Relaxed surfaces of PbSi2O6 (C2/c)

Miller indices refer to the conventional cell with roughly a = 9.8 Å, b = 9.1 Å, c = 5.4 Å, beta = 109.5°. A slab's termination, or an adsorbate's site, needn't be the most stable one. Unless it was free, the lattice is the bulk crystal's, which may come from another functional.

A (100) slab (36 O, 6 Pb and 12 Si atoms), relaxed in r2SCAN+rVV10 with the first 18 atoms held:
54
Lattice="5.34 0 0 0 9.0824 0 0 0 27.3067" pbc="T T F"
O 0.572 3.917 11.89
O 3.242 5.166 11.89
O 1.716 0.128 12.075
O 4.386 8.955 12.075
O 3.249 2.28 12.193
O 0.579 6.803 12.193
Si 3.124 0.732 12.611
Si 0.454 8.35 12.611
Si 0.566 3.809 13.543
Si 3.236 5.274 13.543
O 0.44 2.262 13.962
O 3.11 6.821 13.962
O 1.974 4.414 14.08
O 4.644 4.669 14.08
O 3.118 0.625 14.265
O 0.448 8.458 14.265
Pb 1.335 1.105 15.417
Pb 4.005 7.977 15.417
O 2.137 2.006 7.1
O 4.807 7.077 7.1
O 5.241 4.292 7.217
O 2.571 4.791 7.217
O 3.565 2.331 7.292
O 0.895 6.752 7.292
Si 3.79 3.894 7.776
Si 1.12 5.189 7.776
O 0.442 0.237 8.14
O 3.112 8.845 8.14
Si 1.926 0.858 8.31
Si 4.596 8.225 8.31
O 3.883 4.073 9.424
O 1.213 5.01 9.424
O 1.961 1.632 9.716
O 4.631 7.451 9.716
Pb 2.304 3.376 10.734
Pb 4.974 5.707 10.734
O 4.869 0.6 16.553
O 2.199 8.483 16.553
O 2.177 2.251 16.92
O 0.734 4.468 16.854
O 3.404 4.615 16.854
O 4.847 6.832 16.92
Si 2.114 3.793 17.386
Si 4.784 5.29 17.386
Si 4.832 0.729 18.196
Si 2.162 8.353 18.196
O 4.757 2.269 18.595
O 2.087 6.813 18.595
O 0.876 0.081 18.783
O 3.546 9.001 18.783
O 2.104 3.867 19.047
O 4.774 5.215 19.047
Pb 0.236 3.37 20.153
Pb 2.906 5.713 20.153

A (11-1) slab (36 O, 6 Pb and 12 Si atoms), relaxed in r2SCAN+rVV10:
54
Lattice="6.7264 0 0 -0.7155 7.4582 0 0 0 27.7033" pbc="T T F"
O 1.185 2.477 7.377
O 2.85 6.095 8.006
O 3.809 3.296 8.128
Pb 1.96 4.183 8.234
O 0.173 7.403 8.435
Si 0.613 1.521 8.577
O 5.752 1.73 8.791
O 6.26 4.307 8.758
Si 5.076 3.175 9.073
Si 2.926 6.458 9.622
Pb -0.384 6.052 9.949
O 1.334 2.162 9.953
O 1.753 5.354 10.114
O 3.248 0.475 10.163
O 4.326 6.101 10.312
O 4.646 3.285 10.643
Si 2.072 1.173 11.023
O 0.976 0.023 11.47
O -0.327 4.814 11.826
Si 5.277 3.638 12.086
O 2.565 1.919 12.36
O 6.027 2.356 12.699
O 2.398 6.186 12.967
O 4.198 4.212 13.156
Pb 0.368 6.214 13.32
O 4.909 6.735 13.449
Si 3.699 5.643 13.73
Si 2.312 1.815 13.973
O 1.102 0.723 14.255
Pb 5.643 1.244 14.383
O 1.812 3.246 14.547
O 3.612 1.272 14.737
O -0.017 5.102 15.004
O 3.446 5.539 15.343
Si 0.733 3.82 15.618
O 6.338 2.644 15.877
O 5.035 7.436 16.234
Si 3.939 6.285 16.681
O 1.365 4.173 17.06
O 1.685 1.357 17.391
O 2.763 6.983 17.54
O 4.258 2.104 17.589
Pb 6.395 1.406 17.754
O 4.677 5.296 17.751
Si 3.084 1.001 18.081
Si 0.935 4.283 18.63
O -0.249 3.151 18.946
O 0.259 5.728 18.913
Si 5.398 5.937 19.126
O 5.838 0.055 19.268
Pb 4.051 3.275 19.47
O 2.201 4.162 19.575
O 3.161 1.363 19.697
O 4.826 4.981 20.326

A (20-1) slab (36 O, 6 Pb and 12 Si atoms), relaxed in r2SCAN+rVV10:
54
Lattice="7.4924 0 0 -1.9875 7.224 0 0 0 26.2762" pbc="T T F"
O 3.526 4.239 7.072
Pb 2.37 6.048 7.151
O 2.687 1.709 7.629
O 4.144 1.796 7.891
Si 4.341 3.484 8.19
O 5.917 3.856 8.262
O 0.307 0.899 8.457
Si 1.889 0.809 8.765
O 0.404 6.507 8.761
O 3.7 6.463 8.791
O 1.253 3.904 9.27
Si 6.686 0.227 9.468
O 3.796 3.592 9.749
Pb -0.546 4.821 9.785
O 6 1.425 10.305
O 2.11 1.586 10.274
Si 2.319 3.281 10.284
O 5.653 6.562 10.554
O -0.872 3.683 11.54
O 0.733 5.978 11.47
Si 6.029 2.205 11.716
O 2.11 3.761 11.819
Pb 1.35 0.258 12.106
O 4.543 2.204 12.362
Si 1.736 5.193 12.508
O 6.993 1.262 12.715
O 3.072 6.088 12.682
O 2.433 1.136 13.594
O -1.488 5.962 13.562
Si 3.769 2.031 13.768
O 0.962 5.02 13.914
Pb 4.155 6.966 14.171
O 3.395 3.463 14.457
Si -0.524 5.019 14.56
O 6.377 3.541 14.736
O 4.771 1.246 14.807
O -0.148 0.662 15.722
Si 3.186 3.943 15.992
O 3.395 5.638 16.002
O -0.495 5.799 15.971
Pb 6.051 2.403 16.491
O 1.708 3.632 16.527
Si -1.181 6.997 16.808
O 4.252 3.32 17.006
O 5.101 0.717 17.515
O 1.805 0.761 17.485
Si 3.616 6.415 17.511
O 5.198 6.325 17.819
O -0.412 3.368 18.014
Si 1.164 3.74 18.086
O 1.361 5.428 18.386
O 2.818 5.515 18.647
Pb 3.135 1.176 19.125
O 1.979 2.985 19.204

A (110) slab (24 O, 4 Pb and 8 Si atoms), relaxed in r2SCAN+rVV10:
36
Lattice="5.34 0 0 1.6501 6.5208 0 0 0 26.7477" pbc="T T F"
O 3.069 0.91 7.022
O 3.253 3.674 7.208
Pb 3.85 5.617 7.778
Si 3.161 2.222 8.03
O 0.417 0.034 8.158
O 1.824 2.183 8.967
O 4.499 2.183 8.951
Si 0.478 1.281 9.221
O 4.948 5.717 9.511
O 0.462 0.666 10.715
Si 4.774 4.972 10.925
O 3.347 4.199 10.953
O 6.023 3.976 11.176
Si 2.102 3.984 11.966
O 4.765 6.111 12.127
Pb 1.337 0.777 12.563
O 2.253 2.616 12.796
O 2.088 5.272 13.004
O 4.902 1.249 13.743
O 4.737 3.905 13.952
Pb 5.653 5.744 14.185
O 2.225 0.41 14.621
Si 4.888 2.537 14.782
O 0.967 2.544 15.571
Si 2.216 1.549 15.823
O 3.643 2.322 15.795
O 6.528 5.855 16.033
O 2.042 0.803 17.237
Si 6.512 5.24 17.526
O 2.491 4.338 17.796
O 5.166 4.338 17.781
O 6.573 6.487 18.589
Si 3.829 4.299 18.718
Pb 3.14 0.904 18.969
O 3.737 2.847 19.539
O 3.921 5.611 19.725

A (110) slab (36 O, 6 Pb and 12 Si atoms), relaxed in r2SCAN+rVV10 with the first 24 atoms held:
54
Lattice="5.34 0 0 1.6501 6.5208 0 0 0 33.2655" pbc="T T F"
Pb 1.335 0.77 12.581
O 2.23 2.619 12.764
O 2.098 5.259 13.02
O 4.892 1.262 13.728
O 4.761 3.901 13.983
Pb 5.655 5.751 14.167
O 2.222 0.392 14.624
Si 4.886 2.524 14.802
O 0.954 2.487 15.61
O 3.624 2.31 15.793
Si 2.216 1.503 15.853
O 6.55 5.99 16.01
O 2.091 0.726 17.255
Si 6.424 5.213 17.412
O 5.016 4.407 17.473
O 2.346 4.229 17.656
Si 3.754 4.193 18.463
O 6.418 6.325 18.641
Pb 2.985 0.965 19.099
O 3.88 2.815 19.282
O 3.748 5.455 19.538
O 1.202 1.457 20.246
O 1.071 4.097 20.501
Pb 1.965 5.947 20.685
O 3.064 0.919 7.024
O 3.254 3.677 7.216
Pb 3.841 5.626 7.772
Si 3.155 2.226 8.039
O 0.408 0.039 8.162
O 1.814 2.187 8.969
O 4.488 2.179 8.969
Si 0.471 1.281 9.232
O 4.935 5.745 9.507
O 0.469 0.658 10.723
O 3.343 4.214 10.944
Si 4.768 4.989 10.914
O 6.02 4 11.159
Si 2.095 3.991 11.951
O 4.763 6.115 12.127
O 3.877 0.602 21.139
Si 1.205 2.726 21.314
O 2.62 2.716 22.107
O 5.298 2.503 22.322
Si 3.872 1.728 22.352
O 2.831 6.058 22.543
O 3.705 0.971 23.759
Si 2.829 5.436 24.033
O 1.487 4.529 24.296
O 4.152 4.537 24.297
O 1.242 0.157 25.103
Si 5.485 4.491 25.227
Pb 4.8 1.09 25.493
O 5.386 3.039 26.049
O 5.576 5.797 26.242
